Relaxed structures: P42/mnm MgH2(100) on P63/mmc MoTe2(0001)

4 cells of MgH2(100) on 5 of MoTe2(0001), with [001] along [1-100]; the film is strained by +2.8% and −0.8% in the plane and −0.7% along its normal. The learned potential PET-MAD placed the film on the substrate, for up to three pairs of terminations. DFT then relaxed up to 6 Å on each side of the interface, with the rest of the substrate held and the rest of the film rigid, and the same atoms of each slab alone.

The strained slab of P42/mnm MgH2(100) alone (72 H and 36 Mg atoms), relaxed in r2SCAN+rVV10:
108
Lattice="0 6.1415 0 -8.8645 -3.0708 0 0 0 33.6" pbc="T T F"
H -6.837 0.508 6.944
H -2.405 0.5 6.944
H -6.838 3.579 6.944
H -2.405 3.572 6.944
Mg -6.286 -1.031 7.896
Mg -6.286 2.04 7.896
Mg -1.853 2.034 7.897
Mg -1.855 5.104 7.897
H -5.199 0.492 8.729
H -0.764 0.49 8.726
H -5.199 3.562 8.729
H -0.764 3.562 8.726
H -7.46 -1.041 9.356
H -3.03 -1.042 9.357
H -7.46 2.031 9.356
H -3.03 2.028 9.355
Mg -8.389 -2.577 10.162
Mg -8.389 0.494 10.161
Mg -3.957 0.493 10.163
Mg -3.957 3.563 10.163
H -4.819 -1.044 11.022
H -4.819 2.026 11.024
H -0.383 2.028 11.026
H -0.385 5.098 11.024
H -7.047 0.494 11.53
H -2.615 0.494 11.531
H -7.046 3.565 11.531
H -2.615 3.564 11.532
Mg -6.174 -1.04 12.367
Mg -6.174 2.031 12.367
Mg -1.741 2.031 12.367
Mg -1.742 5.102 12.367
H -5.303 0.495 13.218
H -0.871 0.494 13.218
H -5.303 3.565 13.218
H -0.871 3.565 13.218
H -7.514 -1.043 13.723
H -3.082 -1.043 13.723
H -7.514 2.028 13.723
H -3.082 2.028 13.723
Mg -8.388 -2.573 14.578
Mg -8.388 0.497 14.578
Mg -3.956 0.497 14.578
Mg -3.956 3.568 14.578
H -4.827 -1.037 15.432
H -4.827 2.033 15.432
H -0.395 2.033 15.432
H -0.395 5.104 15.432
H -7.039 0.498 15.935
H -2.606 0.498 15.935
H -7.039 3.568 15.935
H -2.606 3.568 15.935
Mg -6.17 -1.04 16.794
Mg -6.17 2.031 16.794
Mg -1.738 2.031 16.794
Mg -1.738 5.102 16.794
H -5.303 0.495 17.654
H -0.871 0.494 17.654
H -5.303 3.565 17.654
H -0.871 3.565 17.654
H -7.514 -1.043 18.158
H -3.082 -1.043 18.158
H -7.514 2.028 18.158
H -3.082 2.028 18.158
Mg -8.388 -2.573 19.014
Mg -8.388 0.497 19.014
Mg -3.956 0.497 19.014
Mg -3.956 3.568 19.014
H -4.827 -1.037 19.867
H -4.827 2.033 19.867
H -0.395 2.033 19.867
H -0.395 5.104 19.867
H -7.039 0.498 20.371
H -2.606 0.498 20.371
H -7.039 3.568 20.371
H -2.606 3.568 20.371
Mg -6.17 -1.04 21.23
Mg -6.17 2.031 21.23
Mg -1.738 2.031 21.23
Mg -1.738 5.102 21.23
H -5.296 0.496 22.065
H -0.864 0.496 22.065
H -5.296 3.566 22.065
H -0.864 3.566 22.065
H -7.526 -1.04 22.572
H -3.094 -1.04 22.572
H -7.526 2.031 22.572
H -3.094 2.031 22.572
Mg -8.386 -2.574 23.435
Mg -8.386 0.497 23.435
Mg -3.954 0.497 23.435
Mg -3.954 3.568 23.435
H -4.88 -1.041 24.246
H -4.88 2.03 24.246
H -0.447 2.03 24.246
H -0.447 5.1 24.246
H -7.144 0.491 24.869
H -2.712 0.491 24.869
H -7.144 3.562 24.869
H -2.712 3.562 24.869
Mg -6.057 -1.044 25.701
Mg -6.057 2.027 25.701
Mg -1.624 2.027 25.701
Mg -1.624 5.097 25.701
H -5.511 0.492 26.656
H -1.079 0.492 26.656
H -5.511 3.563 26.656
H -1.079 3.563 26.656
